Relaxed structures: R-3m RbPrSe2(10-14) on Fd-3m Si(110)

3 cells of RbPrSe2(10-14) on 6 of Si(110), with [20-2-1] along [1-1-1]; the film is strained by +1.3% and +0.1% in the plane and +0.0% along its normal. The learned potential PET-MAD placed the film on the substrate, for up to three pairs of terminations. DFT then relaxed up to 6 Å on each side of the interface, with the rest of the substrate held and the rest of the film rigid, and the same atoms of each slab alone.

The strained slab of R-3m RbPrSe2(10-14) alone (18 Pr, 18 Rb and 36 Se atoms), relaxed in r2SCAN+rVV10:
72
Lattice="7.6806 5.431 0 -7.6806 10.862 0 0 0 30.24" pbc="T T F"
Rb 2.209 3.764 6.963
Se -1.299 3.999 6.96
Rb -0.35 7.385 6.962
Se -3.859 7.62 6.96
Rb -2.91 11.004 6.961
Se -6.419 11.241 6.96
Se 3.138 7.136 7.321
Se 0.578 10.757 7.321
Se -1.982 14.377 7.321
Pr 6.116 6.527 7.356
Pr 3.556 10.148 7.356
Pr 0.996 13.769 7.356
Se 5.993 6.439 10.218
Se 3.433 10.06 10.218
Se 0.873 13.681 10.218
Rb -0.771 4.371 10.321
Pr 3.01 7.045 10.303
Rb -3.331 7.992 10.322
Pr 0.45 10.666 10.303
Rb -5.891 11.614 10.319
Pr -2.11 14.287 10.303
Se 2.652 4.077 10.489
Se 0.092 7.697 10.489
Se -2.469 11.318 10.489
Se 3.028 7.049 13.324
Se 0.468 10.67 13.324
Se -2.092 14.29 13.324
Pr 2.632 4.066 13.519
Rb 6.471 6.784 13.519
Pr 0.072 7.687 13.519
Rb 3.911 10.405 13.519
Pr -2.489 11.308 13.519
Rb 1.351 14.025 13.519
Se -0.324 4.708 13.714
Se -2.884 8.329 13.714
Se -5.444 11.949 13.714
Se 2.642 4.06 16.52
Se 0.082 7.681 16.52
Se -2.479 11.302 16.52
Pr -0.315 4.698 16.715
Rb 3.524 7.416 16.715
Pr -2.875 8.319 16.715
Rb 0.964 11.037 16.715
Pr -5.435 11.94 16.715
Rb -1.596 14.657 16.715
Se -0.71 1.719 16.91
Se -3.27 5.34 16.91
Se -5.83 8.96 16.91
Se -0.339 4.689 19.763
Se -2.899 8.31 19.763
Se -5.459 11.93 19.763
Rb 3.083 4.389 19.942
Rb 0.523 8.01 19.942
Rb -2.038 11.631 19.942
Pr -0.712 1.709 19.958
Pr -3.273 5.33 19.958
Se 3.981 7.744 20.045
Pr -5.833 8.95 19.958
Se 1.421 11.365 20.045
Se -1.139 14.986 20.045
Se -0.84 1.62 22.946
Se -3.4 5.241 22.946
Pr 3.849 7.652 22.948
Se -5.96 8.861 22.946
Pr 1.289 11.273 22.948
Pr -1.272 14.894 22.948
Se 3.585 4.746 23.328
Rb 0.094 4.994 23.263
Se 1.025 8.367 23.328
Rb -2.467 8.614 23.263
Se -1.535 11.988 23.328
Rb -5.027 12.235 23.263
